Relaxed structures: amorphous SiO2/HfO2 with an oxide layer of 75% Al and 25% In

Each slab has the added oxide between SiO2 below and HfO2 above. Learned potentials melted, quenched and relaxed it. DFT then relaxed only its middle, for up to 12 steps.

A slab (Al6Hf24In2O108Si24), relaxed in r2SCAN:
164
Lattice="10.5 0 0 0 10.5 0 0 0 29" pbc="T T F"
O 8.869 8.301 5.443
O 10.175 5.834 5.564
O 0.759 0.532 5.701
O 0.396 3.266 5.746
O 6.502 7.397 5.691
O 6.655 10.052 5.693
O 6.299 2.237 5.83
O 8.28 4 5.845
O 0.887 8.255 6.005
Si 10.03 7.358 6.131
Si 7.415 8.677 6.088
Si 9.808 4.388 6.239
O 5.803 4.938 6.242
Si 6.811 3.659 6.436
Si 0.844 1.93 6.551
Si 6.358 0.833 6.675
Si 0.954 9.727 6.686
Si 6.037 6.415 6.886
O 2.39 1.992 7.114
O 4.859 0.7 7.391
O 2.43 9.941 7.354
O 4.779 7.23 7.528
O 7.738 0.859 7.573
O 9.678 7.114 7.694
O 7.6 8.695 7.73
O 10.159 9.803 7.708
Si 3.263 0.778 7.825
O 10.222 1.77 7.751
O 9.866 4.404 7.854
O 6.827 3.411 8.033
O 7.197 6.24 8.044
Si 9.21 0.554 8.22
Si 8.287 7.394 8.463
O 2.878 5.903 8.595
O 4.265 3.652 8.852
Si 3.914 7.117 8.871
O 1.541 3.66 9.033
Si 10.456 3.618 9.092
Si 5.83 3.404 9.312
O 3.192 0.657 9.445
Si 2.944 4.446 9.386
O 3.371 8.527 9.458
O 9.163 0.285 9.807
O 5.983 1.901 9.799
O 8.56 7.626 9.944
O 4.918 6.631 10.064
O 9.593 3.497 10.364
O 6.255 4.49 10.429
Si 3.685 9.866 10.368
O 5.278 10.073 10.653
O 2.932 4.484 10.985
Si 5.932 0.999 11.138
Si 5.744 5.835 11.207
Si 8.804 0.007 11.401
Si 8.381 7.476 11.519
O 7.468 0.849 11.617
O 6.972 6.729 11.771
O 2.956 9.838 11.79
O 9.664 6.614 11.93
O 8.473 9.018 11.956
O 10.052 0.492 12.285
O 5.135 1.771 12.263
In 9.191 3.94 12.421
O 4.75 5.532 12.449
Si 3.29 4.801 12.556
O 0.373 2.874 12.945
O 7.194 4.115 13.025
O 2.113 5.699 13.144
O 1.331 8.598 13.314
Si 0.28 1.364 13.434
Hf 0.48 6.731 13.447
Si 2.481 9.73 13.364
O 3.527 3.524 13.516
O 1.903 0.883 13.632
Hf 5.873 2.749 13.896
O 9.343 5.154 14.053
O 7.26 1.508 14.309
O 3.602 9.653 14.496
Al 2.853 2.291 14.572
Al 7.588 5.18 14.556
O 10.209 1.17 14.924
O 4.423 1.702 15.121
O 7.23 6.794 15.084
O 10.43 7.099 15.19
O 8.917 9.38 15.317
O 6.316 4.128 15.379
Al 4.58 0.011 15.732
O 6.183 9.818 15.79
Hf 8.117 0.811 15.906
O 1.868 2.841 15.936
Si 10.141 8.464 15.94
O 1.086 9.1 16.208
Al 0.305 2.048 16.442
Hf 7.253 8.231 16.377
O 9.096 2.54 16.601
O 6.806 1.657 17.22
O 9.249 7.894 17.213
O 3.782 0.155 17.36
In 5.94 3.643 17.402
O 0.646 0.683 17.587
O 0.978 5.684 17.567
O 4.091 4.824 17.663
Hf 2.162 4.123 17.782
O 7.714 4.663 17.833
O 8.072 10.032 17.783
Hf 2.142 9.4 17.876
O 6.493 7.344 18.015
O 0.358 3.208 18.066
Al 9.11 3.628 18.173
O 3.334 7.865 18.382
Al 9.354 9.007 18.702
O 0.63 8.472 18.83
Hf 7.36 0.985 19.111
O 2.508 2.517 19.066
O 5.553 2.473 19.145
Hf 7.573 6.189 19.221
Hf 4.082 6.253 19.166
Hf 4.082 1.147 19.255
O 8.942 2.311 19.335
Hf 0.381 6.517 19.256
Hf 0.482 1.532 19.356
O 9.427 5.04 19.59
O 2.302 5.339 19.678
O 9.003 7.558 19.656
O 5.725 10.415 19.744
O 2.248 10.495 19.681
O 5.799 5.361 19.787
O 9.421 10.413 19.792
O 0.523 1.089 21.378
O 4.027 1.084 21.377
O 7.531 1.088 21.381
O 0.527 6.339 21.39
O 4.029 6.334 21.386
O 7.534 6.337 21.385
O 0.53 3.812 21.585
O 4.026 3.808 21.575
O 7.532 3.811 21.58
O 0.531 9.059 21.577
O 4.032 9.057 21.571
O 7.535 9.059 21.575
Hf 2.279 4.926 21.873
Hf 5.779 4.925 21.866
Hf 9.281 4.928 21.874
Hf 2.281 10.174 21.857
Hf 5.783 10.175 21.86
Hf 9.282 10.178 21.863
Hf 0.528 2.337 22.967
Hf 4.027 2.337 22.962
Hf 7.529 2.339 22.967
Hf 0.531 7.593 22.972
Hf 4.032 7.591 22.967
Hf 7.534 7.591 22.968
O 2.277 1.043 23.328
O 5.778 1.044 23.333
O 9.279 1.046 23.338
O 2.281 6.298 23.343
O 5.784 6.295 23.338
O 9.28 6.298 23.347
O 2.281 3.485 23.4
O 5.775 3.485 23.39
O 9.278 3.488 23.399
O 2.284 8.74 23.391
O 5.782 8.737 23.389
O 9.282 8.742 23.395

A slab (Al6Hf24In2O108Si24), relaxed in r2SCAN:
164
Lattice="10.5 0 0 0 10.5 0 0 0 29" pbc="T T F"
O 4.819 0.511 5.477
O 2.461 5.691 5.641
O 5.513 8.206 5.629
O 1.726 8.403 5.744
O 7.354 10.024 5.745
O 10.147 10.12 5.717
O 2.208 0.648 5.805
O 3.628 3.132 5.831
O 5.112 5.533 5.818
O 7.657 6.452 5.782
O 10.402 6.494 6.011
Si 5.764 9.775 6.073
Si 3.611 1.467 6.154
Si 3.704 4.766 6.244
Si 6.106 6.777 6.221
Si 1.202 9.896 6.224
Si 1.471 6.856 6.279
Si 8.765 9.824 6.562
Si 8.962 6.721 6.753
O 8.879 8.307 7.158
O 5.441 9.821 7.68
O 8.666 0.412 7.752
O 3.866 1.414 7.754
O 6.324 6.992 7.827
O 1.096 9.805 7.828
O 8.414 3.063 7.899
O 3.632 4.993 7.864
O 1.766 6.825 7.888
O 8.94 5.704 8.033
Si 7.987 1.631 8.549
Si 5.03 0.634 8.571
O 6.371 1.542 8.621
Si 3.048 6.274 8.709
Si 8.961 4.293 8.829
O 4.09 7.516 8.908
O 1.399 1.486 9.148
O 0.04 3.918 9.19
Si 5.67 7.466 9.213
Si 1.107 10.379 9.315
O 6.305 8.822 9.787
Si 0.913 2.788 10.001
O 10.168 10.316 10.049
O 4.598 0.667 10.13
O 8.43 1.616 10.103
O 2.493 5.914 10.171
O 8.184 4.258 10.268
O 1.994 9.376 10.262
O 5.925 6.427 10.432
O 2.229 3.396 10.671
Si 9.575 0.966 11.026
Si 2.826 4.751 11.227
O 0.108 2.178 11.272
O 6.253 2.638 11.309
O 4.408 4.55 11.322
Si 5.46 1.227 11.439
Si 6.585 9.124 11.354
O 6.711 0.202 11.574
Si 7.528 3.597 11.639
Si 5.555 5.598 11.743
O 8.005 8.444 11.7
Si 1.588 9.043 11.817
O 0.073 8.505 12.006
O 6.85 4.898 12.334
O 5.361 8.671 12.255
O 9.236 0.246 12.418
O 2.443 7.801 12.508
Si 9.189 9.114 12.568
O 4.471 1.137 12.681
O 2.261 5.2 12.689
O 1.837 10.367 12.659
O 8.512 3.002 12.803
O 4.911 6.3 13.097
Al 3.228 0.341 13.535
Si 1.912 6.593 13.475
Al 4.763 8.087 13.714
O 0.432 6.582 13.98
O 8.852 8.832 14.102
O 3.966 3.529 14.159
Al 4.149 5.17 14.303
O 3.713 9.349 14.511
In 9.123 3.068 14.713
O 8.033 5.822 14.713
O 3.036 6.54 14.727
O 2.613 1.218 14.997
Al 9.629 6.362 15.082
O 5.738 7.701 15.188
Al 3.844 2.454 15.451
Al 6.688 6.244 15.636
O 5.031 1.168 15.77
O 10.053 4.622 15.787
O 5.111 5.353 15.816
In 9.054 9.808 15.816
O 9.329 1.45 16.032
O 9.748 7.711 16.247
Hf 2.921 10.227 16.37
Hf 4.129 7.431 16.503
O 2.361 8.272 16.726
O 0.853 10.141 16.737
O 3.667 3.337 17.011
O 4.654 9.259 17.162
O 7.4 10.014 17.22
O 6.928 5.865 17.373
Hf 5.613 0.559 17.487
O 1.588 5.971 17.478
O 1.031 2.721 17.558
O 6.286 2.652 17.676
Hf 0.141 4.587 17.744
Hf 5.201 4.442 17.81
Hf 0.589 7.959 17.755
O 3.525 0.912 18.01
Hf 0.066 0.986 18.006
O 4.322 6.415 18.182
O 9.759 6.393 18.502
O 8.928 3.984 18.632
O 9.824 9.364 18.568
Hf 2.643 2.575 18.892
O 8.937 1.152 19.1
Hf 7.923 6.028 19.094
Hf 7.601 2.628 19.191
Hf 2.643 5.947 19.225
Hf 7.981 9.686 19.167
O 3.891 4.172 19.347
O 6.475 0.723 19.525
O 1.298 1.082 19.542
O 1.329 4.344 19.549
O 7.133 7.861 19.506
O 6.566 4.444 19.61
O 1.527 7.643 19.56
O 2.59 2.584 21.251
O 7.842 2.585 21.269
O 2.585 6.083 21.25
O 7.837 6.088 21.268
O 2.591 9.597 21.252
O 7.846 9.594 21.269
O 0.06 2.584 21.455
O 5.316 2.587 21.461
O 0.057 6.083 21.451
O 5.312 6.088 21.455
O 0.063 9.586 21.456
O 5.317 9.589 21.46
Hf 1.177 0.836 21.737
Hf 1.173 4.334 21.734
Hf 1.172 7.835 21.733
Hf 6.431 0.838 21.754
Hf 6.427 4.337 21.751
Hf 6.427 7.838 21.752
Hf 3.837 2.586 22.841
Hf 3.835 6.086 22.839
Hf 3.839 9.589 22.84
Hf 9.094 2.582 22.851
Hf 9.091 6.082 22.851
Hf 9.096 9.584 22.852
O 2.546 0.841 23.212
O 7.8 0.837 23.23
O 2.542 4.338 23.208
O 7.796 4.336 23.225
O 2.543 7.838 23.202
O 7.797 7.837 23.225
O 4.986 0.836 23.274
O 10.243 0.833 23.272
O 4.982 4.339 23.269
O 10.239 4.333 23.269
O 4.982 7.837 23.27
O 10.239 7.831 23.267

A slab (Al6Hf24In2O108Si24), relaxed in r2SCAN:
164
Lattice="10.5 0 0 0 10.5 0 0 0 29" pbc="T T F"
O 3.032 5.545 5.441
O 3.666 2.724 5.518
O 1.016 7.548 5.476
O 8.821 7.913 5.742
O 10.329 9.98 5.667
O 4.324 0.111 5.903
O 6.169 8.656 5.866
O 1.853 0.997 6.049
O 6.963 6.157 6.106
Si 2.386 6.914 6.123
O 3.54 8.05 6.104
Si 10.304 8.427 6.145
O 9.912 2.078 6.163
Si 3.625 4.202 6.208
Si 3.38 1.358 6.37
Si 7.364 7.682 6.41
Si 4.714 9.126 6.447
Si 0.332 0.782 6.485
O 7.902 3.769 6.595
O 5.187 4.408 6.575
O 10.488 4.592 6.886
Si 9.413 3.357 7.03
Si 6.7 4.818 6.952
O 2.556 3.998 7.431
O 1.871 6.428 7.607
Si 1.29 4.928 7.843
O 10.494 8.426 7.775
O 3.558 1.579 7.977
O 7.48 7.823 8.009
O 4.841 9.188 8.049
O 0.295 0.471 8.088
O 9.469 2.91 8.591
O 6.757 5.049 8.563
Si 10.331 9.633 8.864
O 4.723 3.605 9.191
O 0.906 4.476 9.36
O 8.853 9.587 9.415
Si 3.975 2.049 9.503
Si 7.741 8.43 9.46
Si 5.007 9.616 9.606
Si 5.599 4.853 9.677
O 4.874 0.695 9.864
Si 10.235 3.458 9.892
O 4.765 6.22 9.94
O 6.499 9.225 10.047
O 2.456 1.747 10.09
O 0.775 9.977 10.21
O 8.139 7.25 10.495
O 4.141 8.662 10.636
Si 1.243 0.958 10.776
O 0.091 2.133 10.763
O 9.31 4.39 10.845
O 6.222 4.466 11.137
Si 4.595 7.198 11.248
O 4.306 2.554 11.406
O 6.884 2.139 12
Si 5.671 3.221 11.994
Si 7.634 7.276 12.048
O 6.019 7.195 12.068
O 3.533 6.688 12.33
O 1.671 0.752 12.364
Si 9.321 4.724 12.407
O 8.386 5.999 12.792
O 8.094 8.615 12.754
O 0.323 4.948 12.989
In 3.27 1.942 13.107
O 8.981 0.858 13.206
Si 7.936 2.103 13.234
O 8.778 3.475 13.274
O 5.074 3.649 13.46
Al 8.632 9.709 13.898
Al 3.283 6.468 14.016
O 1.571 2.797 14.148
O 4.437 0.541 14.186
In 0.499 0.96 14.25
Si 1.027 4.358 14.349
O 6.993 2.082 14.522
O 2.373 5.15 14.614
O 2.56 7.958 14.647
Al 3.556 9.488 14.616
O 10.208 9.511 14.604
O 4.866 6.001 14.899
O 5.088 8.659 14.917
Al 5.505 4.236 15.055
O 2.091 10.32 15.054
O 7.315 7.177 15.263
O 7.644 10.212 15.28
Al 1.095 8.729 15.432
O 10.397 4.435 15.538
Si 5.714 7.292 15.533
Hf 5.925 0.809 15.597
O 7.067 4.561 15.801
Hf 8.782 5.889 15.885
O 10.443 7.301 15.985
O 10.015 1.572 16.109
O 4.982 2.771 16.1
Al 8.685 0.497 16.555
O 7.47 1.629 17.118
O 5.51 7.305 17.166
O 1.286 9.23 17.247
O 5.644 10.094 17.285
Hf 0.022 3.086 17.532
O 8.793 4.348 17.535
Hf 6.809 3.427 17.622
O 1.838 3.98 17.573
O 8.484 6.925 17.618
O 8.704 9.542 17.564
O 5.095 4.666 17.661
Hf 3.73 3.048 17.877
Hf 10.218 8.212 17.915
Hf 6.958 8.487 18.003
O 3.202 1.164 18.154
O 0.505 1.555 18.603
O 5.432 2.229 18.726
O 0.087 6.574 19.025
O 3.223 6.66 18.987
Hf 1.633 10.466 18.983
Hf 4.992 0.279 19.105
Hf 1.739 5.388 19.188
Hf 8.669 5.573 19.227
Hf 5.052 5.947 19.168
O 6.849 6.891 19.397
O 10.377 4.137 19.512
O 7.063 4.26 19.49
O 3.433 4.123 19.617
O 0.117 9.266 19.588
O 6.601 9.538 19.591
O 3.423 9.591 19.612
O 1.653 0.145 21.245
O 5.16 0.147 21.239
O 8.663 0.141 21.248
O 1.649 5.393 21.245
O 5.159 5.392 21.241
O 8.655 5.391 21.245
O 1.653 2.868 21.433
O 5.156 2.871 21.434
O 8.654 2.864 21.434
O 1.657 8.12 21.436
O 5.161 8.122 21.424
O 8.663 8.117 21.436
Hf 3.404 3.988 21.727
Hf 6.907 3.988 21.728
Hf 10.403 3.987 21.727
Hf 3.41 9.24 21.723
Hf 6.914 9.24 21.723
Hf 10.41 9.24 21.734
Hf 1.656 1.404 22.826
Hf 5.157 1.405 22.823
Hf 8.656 1.403 22.829
Hf 1.654 6.654 22.825
Hf 5.157 6.657 22.818
Hf 8.656 6.652 22.826
O 3.412 0.116 23.19
O 6.908 0.116 23.192
O 10.411 0.115 23.206
O 3.405 5.368 23.191
O 6.908 5.366 23.197
O 10.405 5.363 23.197
O 3.411 7.807 23.248
O 6.905 7.808 23.248
O 3.405 2.556 23.253
O 6.905 2.557 23.258
O 10.404 2.555 23.254
O 10.407 7.805 23.261

A slab (Al6Hf24In2O108Si24), relaxed in r2SCAN:
164
Lattice="10.5 0 0 0 10.5 0 0 0 29" pbc="T T F"
O 9.397 2.346 5.381
O 0.727 4.237 5.414
O 8.346 4.826 5.388
Si 9.644 3.925 5.783
O 1.41 1.772 5.851
O 10.32 10.194 5.872
O 6.551 6.678 5.994
O 3.377 3.662 6.058
Si 10.37 1.303 6.167
Si 1.814 3.294 6.261
O 2.364 9.515 6.376
Si 7.235 5.285 6.504
O 6.019 4.172 6.649
O 4.699 8.564 6.6
Si 0.819 9.331 6.827
O 4.219 6.012 6.919
Si 4.443 4.417 7.042
Si 5.361 7.169 6.986
O 0.429 7.787 7.155
O 9.6 4.135 7.37
Si 3.451 9.07 7.504
O 9.992 1.498 7.748
O 1.483 3.366 7.859
O 7.773 5.666 8.014
O 2.749 7.837 8.342
O 0.869 9.965 8.327
Si 0.24 4.218 8.488
Si 1.226 7.245 8.503
O 5.928 7.349 8.514
O 4.053 10.207 8.507
O 4.112 3.984 8.567
O 0.948 5.666 8.6
Si 10.428 0.563 9.002
Si 7.035 6.37 9.239
O 6.411 10.486 9.689
O 9.046 10.499 9.693
O 0.366 7.781 9.804
O 10.075 3.862 9.875
Si 4.828 10.139 9.928
Si 4.642 4.69 9.964
O 6.214 5.149 9.969
O 8.161 7.141 10.085
O 0.825 1.202 10.198
O 8.056 2.241 10.261
O 3.901 6.086 10.317
Si 7.715 0.641 10.402
O 4.452 8.742 10.653
O 4.265 0.858 10.815
Si 9.61 7.525 10.815
Si 9.128 3.212 10.989
O 4.331 3.56 11.082
Si 4.161 7.306 11.372
Si 4.015 2.121 11.739
O 9.973 6.194 11.704
Si 0.933 1.533 11.784
O 9.374 8.734 11.8
O 8.265 4.225 11.89
O 7.442 0.516 12.011
O 10.26 2.647 12.046
O 2.431 2.068 12.167
O 5.435 7.104 12.333
O 2.832 7.201 12.278
Si 8.907 5.489 12.675
O 0.491 0.374 12.822
O 5.088 2.062 13.011
O 7.772 6.496 13.148
In 8.923 9.998 13.258
Si 6.201 6.45 13.606
Al 6.862 1.213 13.68
O 2.48 9.301 13.675
O 5.705 4.938 13.782
Si 2.452 7.672 13.773
O 9.649 4.924 14.019
O 8.612 1.565 14.064
Al 5.061 3.44 14.227
O 1.028 7.062 14.234
O 6.979 10.066 14.373
Hf 1.221 10.332 14.701
In 9.853 2.938 14.879
O 6.198 7.325 14.946
O 6.353 2.438 15.013
O 3.48 7.322 14.959
O 9.978 9.392 15.044
O 3.585 3.396 15.093
Al 0.191 5.879 15.132
O 1.178 1.77 15.268
Al 6.593 8.867 15.591
O 0.825 4.385 15.807
Al 3.626 8.374 16.312
O 5.07 9.468 16.349
Si 6.848 3.06 16.44
Hf 2.289 3.17 16.418
O 8.38 3.636 16.433
O 2.278 9.643 16.364
O 9.735 6.656 16.454
Al 9.474 8.474 16.477
O 5.808 4.235 16.764
O 7.796 8.699 16.895
O 6.576 1.843 17.558
O 3.275 1.598 17.697
O 3.795 7.175 17.672
O 0.116 9.015 17.716
O 0.282 1.528 17.812
Hf 5.079 0.226 17.953
O 3.158 4.21 18.05
Hf 8.943 5.292 17.957
O 6.943 6.254 18.106
Hf 1.599 0.03 18.169
Hf 5.055 5.482 18.156
O 0.106 4.344 18.51
O 3.511 9.714 18.608
O 6.034 9.497 19.058
O 8.231 3.858 19.152
Hf 7.188 7.972 19.303
Hf 10.247 2.614 19.365
Hf 3.522 2.777 19.424
Hf 6.909 2.528 19.539
O 5.294 3.953 19.514
Hf 3.265 7.936 19.534
O 9.01 6.542 19.605
Hf 10.433 8.137 19.554
O 5.066 1.406 19.823
O 8.723 9.066 19.768
O 1.492 9.404 19.842
O 1.701 1.774 19.901
O 1.665 6.799 19.908
O 5.037 6.794 19.915
O 8.608 1.469 19.96
O 3.416 2.618 21.577
O 6.916 2.62 21.578
O 10.41 2.622 21.579
O 3.415 7.87 21.589
O 6.917 7.872 21.591
O 10.409 7.874 21.592
O 3.417 0.091 21.775
O 6.918 0.092 21.778
O 10.417 0.094 21.778
O 3.418 5.345 21.781
O 6.92 5.345 21.783
O 10.418 5.347 21.785
Hf 1.667 1.208 22.06
Hf 5.169 1.206 22.061
Hf 8.667 1.21 22.063
Hf 1.668 6.46 22.075
Hf 5.17 6.458 22.074
Hf 8.667 6.463 22.078
Hf 3.418 3.869 23.163
Hf 6.919 3.869 23.166
Hf 10.418 3.871 23.166
Hf 3.418 9.125 23.17
Hf 6.918 9.124 23.172
Hf 10.416 9.127 23.173
O 1.667 2.577 23.531
O 5.168 2.576 23.532
O 8.666 2.577 23.538
O 1.665 7.83 23.545
O 5.167 7.83 23.546
O 1.671 5.017 23.597
O 5.168 5.016 23.596
O 8.669 5.018 23.598
O 8.665 7.831 23.553
O 1.669 10.272 23.591
O 5.166 10.272 23.592
O 8.668 10.274 23.594

A slab (Al6Hf24In2O108Si24), relaxed in r2SCAN:
164
Lattice="10.5 0 0 0 10.5 0 0 0 29" pbc="T T F"
O 6.332 1.3 5.344
O 9.19 0.723 5.365
O 3.861 0.31 5.508
O 1.359 10.039 5.591
O 3.289 8.157 5.771
O 3.444 5.372 5.924
Si 7.74 1.018 6.119
Si 10.483 0.13 6.236
Si 4.929 1.329 6.198
Si 2.856 9.693 6.154
O 4.402 2.863 6.278
Si 3.821 6.833 6.551
O 5.456 6.79 6.568
O 7.414 4.981 6.837
O 1.947 3.514 6.923
Si 3.469 4.04 6.874
O 8.003 7.577 6.934
O 7.447 10.14 6.901
O 0.426 1.409 7.106
O 7.867 2.301 7.105
O 9.841 3.925 7.072
O 9.927 9.384 7.11
Si 6.879 6.454 7.262
Si 0.567 2.962 7.498
Si 8.284 3.799 7.533
Si 8.409 9.022 7.539
O 5.157 0.792 7.732
O 3.045 9.826 7.784
O 3.082 6.84 8.029
O 3.98 4.497 8.379
O 5.314 8.679 8.552
Si 4.472 10.071 8.557
O 6.716 6.516 8.882
O 0.556 2.949 9.116
O 8.104 3.951 9.125
O 8.279 9.181 9.131
Si 3.298 5.691 9.201
Si 5.583 7.441 9.613
O 2.217 4.879 10.085
O 4.362 6.47 10.141
O 4.694 10.465 10.141
Si 0.774 4.105 10.286
O 9.921 0.475 10.438
O 10.369 5.492 10.371
Si 8.964 9.618 10.532
Si 7.521 3.773 10.618
O 5.979 3.228 10.738
O 9.762 8.238 10.935
O 5.938 8.072 11.089
O 8.412 2.592 11.227
Si 9.813 1.808 11.411
Si 10.49 6.837 11.372
O 7.684 10.043 11.392
Al 5.947 10.193 11.359
O 0.442 3.018 11.475
O 7.606 5.167 11.461
O 1.507 7.217 11.725
O 3.602 2.341 12.04
Si 5.214 2.631 12.04
O 5.937 1.211 12.495
O 9.705 6.279 12.69
Si 5.907 7.81 12.748
Si 8.167 5.84 12.839
O 9.693 1.139 12.858
In 2.787 6.426 13.045
O 2.424 4.484 13.122
O 5.681 9.394 13.078
O 7.354 7.24 13.168
O 5.096 3.686 13.284
Si 3.438 3.291 13.434
O 4.79 6.893 13.443
O 7.93 4.846 14.04
Al 6.279 0.329 14.059
Si 8.951 1.153 14.263
O 7.995 10.273 14.41
O 7.759 2.27 14.486
O 3.198 2.508 14.81
O 2.688 7.429 14.913
Si 7.803 3.771 15.232
O 10.126 1.273 15.284
O 9.469 7.487 15.266
O 5.654 0.373 15.656
O 3.772 5.013 15.735
In 0.886 7.834 15.691
O 6.048 8.178 15.816
Hf 8.045 8.604 15.811
Hf 4.45 6.772 15.872
O 9.159 3.867 16.11
O 6.519 4.102 16.132
Al 3.213 3.446 16.283
O 1.361 9.771 16.433
Al 0.038 0.404 16.65
O 9.113 9.863 16.963
O 1.725 3.59 17.154
Hf 5.287 9.777 17.182
O 3.907 8.123 17.539
O 5.286 6.032 17.646
O 3.643 0.257 17.663
O 1.112 7.349 17.682
O 4.277 3.002 17.784
O 0.051 1.627 17.927
O 7.759 8.059 17.899
O 7.617 2.528 17.978
Hf 9.454 3.532 18.002
Hf 6.087 4.079 18.11
Hf 2.262 9.286 18.244
O 8.022 5.018 18.532
Al 9.123 9.023 18.625
O 5.924 0.235 18.815
Al 1.904 4.047 18.777
O 0.339 9.477 18.868
O 0.248 4.769 19.036
Hf 3.959 1.561 19.282
O 2.64 5.519 19.331
Hf 4.302 6.689 19.384
Hf 0.818 6.654 19.469
Hf 7.391 6.681 19.457
Hf 7.425 1.375 19.553
O 2.285 0.288 19.676
Hf 0.256 0.822 19.729
O 8.804 10.408 19.694
O 9.341 7.587 19.849
O 5.761 2.622 19.934
O 2.383 2.806 19.918
O 5.787 5.341 19.851
O 2.443 7.967 19.933
O 5.811 7.968 19.947
O 9.32 2.504 19.99
O 0.577 1.513 21.614
O 4.073 1.513 21.616
O 7.575 1.513 21.615
O 0.577 6.764 21.619
O 4.074 6.763 21.62
O 7.572 6.765 21.619
O 0.574 4.035 21.807
O 4.074 4.035 21.812
O 7.575 4.035 21.81
O 0.574 9.284 21.81
O 4.077 9.287 21.809
O 7.573 9.285 21.813
Hf 2.324 2.917 22.1
Hf 5.824 2.918 22.1
Hf 9.324 2.917 22.1
Hf 2.325 8.167 22.103
Hf 5.823 8.166 22.106
Hf 9.324 8.167 22.104
Hf 0.575 0.252 23.196
Hf 4.076 0.252 23.197
Hf 7.575 0.25 23.198
Hf 0.575 5.5 23.198
Hf 4.074 5.501 23.201
Hf 7.574 5.501 23.199
O 2.323 1.541 23.572
O 5.825 1.535 23.567
O 9.324 1.537 23.569
O 2.322 4.349 23.627
O 5.825 4.346 23.629
O 9.325 4.348 23.627
O 2.324 6.791 23.575
O 5.821 6.786 23.575
O 9.325 6.788 23.573
O 2.326 9.601 23.625
O 5.824 9.595 23.634
O 9.325 9.597 23.63

A slab (Al6Hf24In2O108Si24), relaxed in r2SCAN:
164
Lattice="10.5 0 0 0 10.5 0 0 0 29" pbc="T T F"
O 3.067 4.83 5.457
O 4.667 7.1 5.525
O 5.625 4.54 5.576
O 2.52 8.545 5.652
O 5.421 1.825 5.837
O 1.335 2.779 5.866
O 0.708 10.421 5.909
Si 4.436 5.567 5.971
O 0.04 7.7 5.986
O 4.965 9.688 5.969
O 9.241 5.176 6.097
O 7.597 3.036 6.336
Si 4.02 8.399 6.261
O 3.071 0.876 6.358
Si 5.995 3.208 6.441
Si 1.106 8.886 6.369
Si 1.522 1.25 6.472
Si 2.011 4.146 6.499
Si 4.64 0.647 6.603
Si 10.241 6.297 6.764
O 1.077 5.396 6.952
Si 8.636 4.002 7.066
O 4.352 5.691 7.591
O 9.753 3.099 7.807
O 2.792 3.655 7.852
O 3.855 8.33 7.891
O 1.115 1.322 8.017
O 5.402 3.393 7.966
O 1.316 8.785 7.996
O 5.012 0.699 8.187
O 7.817 4.798 8.223
O 9.558 6.74 8.184
Si 4.153 4.334 8.45
Si 10.461 2.067 8.825
Si 2.661 8.774 8.913
Si 8.626 5.834 9.152
O 2.907 10.266 9.47
Si 4.254 0.647 9.605
O 9.542 1.105 9.81
O 0.75 2.97 9.942
O 4.406 4.806 9.946
O 9.562 4.865 10.012
O 7.853 6.724 10.226
O 2.486 7.784 10.178
O 3.853 2.057 10.346
O 5.237 10.345 10.604
Si 10.364 3.875 10.945
Si 9.536 1.103 11.481
Si 4.851 5.153 11.454
O 9.408 2.789 11.816
Si 7.676 6.492 11.846
Si 2.83 7.642 11.753
O 3.571 6.124 11.871
O 6.091 6.054 11.863
Si 3.878 2.437 11.957
O 0.713 4.702 11.982
O 8.37 0.12 12.068
O 4.923 3.684 12.144
Si 4.791 10.093 12.14
O 0.419 0.689 12.194
O 3.686 8.909 12.237
O 8.512 5.321 12.54
O 7.97 7.94 12.524
O 4.197 1.016 12.698
O 2.567 3.023 12.722
O 1.683 7.278 12.809
O 6.056 9.634 12.937
Si 7.655 9.471 13.026
Hf 2.057 5.325 13.248
Al 8.893 3.974 13.637
In 1.191 1.775 13.708
O 7.567 2.795 13.77
O 3.757 5.186 14.325
O 10.478 3.332 14.435
O 7.883 9.635 14.588
O 0.987 5.613 14.916
Si 7.109 2.396 15.231
O 8.627 5.064 15.173
O 1.886 0.8 15.411
O 10.202 9.176 15.42
O 5.919 1.419 15.658
In 0.06 7.19 15.673
O 6.415 3.864 15.849
Al 0.698 4.135 15.946
O 2.424 3.498 15.963
Hf 4.329 4.504 15.975
O 8.473 2.178 16.087
Si 7.355 5.235 16.106
O 6.038 6.24 16.097
Al 8.35 9.091 16.14
Al 1.153 9.843 16.105
O 1.874 8.246 16.567
O 8.697 7.347 16.666
Hf 2.376 1.936 17.293
O 0.344 2.912 17.311
O 6.585 9.056 17.264
Al 5.49 1.431 17.368
O 4.389 2.929 17.451
O 0.652 5.454 17.454
O 8.876 10.068 17.506
O 0.839 0.325 17.62
O 3.933 0.507 17.639
O 3.745 5.551 17.586
O 7.669 5.254 17.729
Hf 9.221 1.57 17.754
Hf 6.021 7.216 17.915
O 7.113 1.398 18.2
Hf 2.242 7.031 18.174
O 4.249 7.98 18.347
Al 9.033 6.903 18.44
O 0.031 7.84 18.598
O 2.253 3.141 19.012
Hf 0.451 4.252 19.127
O 7.641 7.801 19.114
Hf 7.439 9.885 19.055
O 9.15 3.073 19.216
Hf 4.026 4.229 19.253
Hf 0.519 9.654 19.304
Hf 3.804 9.77 19.27
Hf 7.351 4.062 19.405
O 2.2 8.468 19.546
O 5.66 3.144 19.631
O 5.726 5.706 19.587
O 9.264 0.299 19.747
O 2.154 5.61 19.722
O 9.301 5.62 19.685
O 2.181 0.43 19.775
O 5.633 10.477 19.753
O 0.451 4.446 21.383
O 3.948 4.444 21.384
O 7.448 4.446 21.382
O 0.45 9.697 21.381
O 3.949 9.695 21.382
O 7.45 9.696 21.38
O 0.451 1.723 21.576
O 3.951 1.722 21.577
O 7.45 1.722 21.575
O 0.451 6.973 21.576
O 3.95 6.971 21.579
O 7.451 6.972 21.575
Hf 2.2 0.61 21.866
Hf 5.7 0.609 21.865
Hf 9.201 0.61 21.864
Hf 2.199 5.859 21.868
Hf 5.7 5.858 21.867
Hf 9.201 5.859 21.867
Hf 0.451 3.195 22.965
Hf 3.951 3.194 22.967
Hf 7.45 3.194 22.966
Hf 0.451 8.446 22.966
Hf 3.951 8.445 22.967
Hf 7.451 8.445 22.963
O 2.197 4.489 23.343
O 5.7 4.49 23.342
O 9.2 4.488 23.339
O 2.198 9.74 23.34
O 5.701 9.74 23.339
O 9.199 9.739 23.337
O 2.201 2.047 23.39
O 5.7 2.049 23.39
O 9.2 2.047 23.389
O 2.2 7.298 23.392
O 5.702 7.3 23.389
O 9.2 7.298 23.391
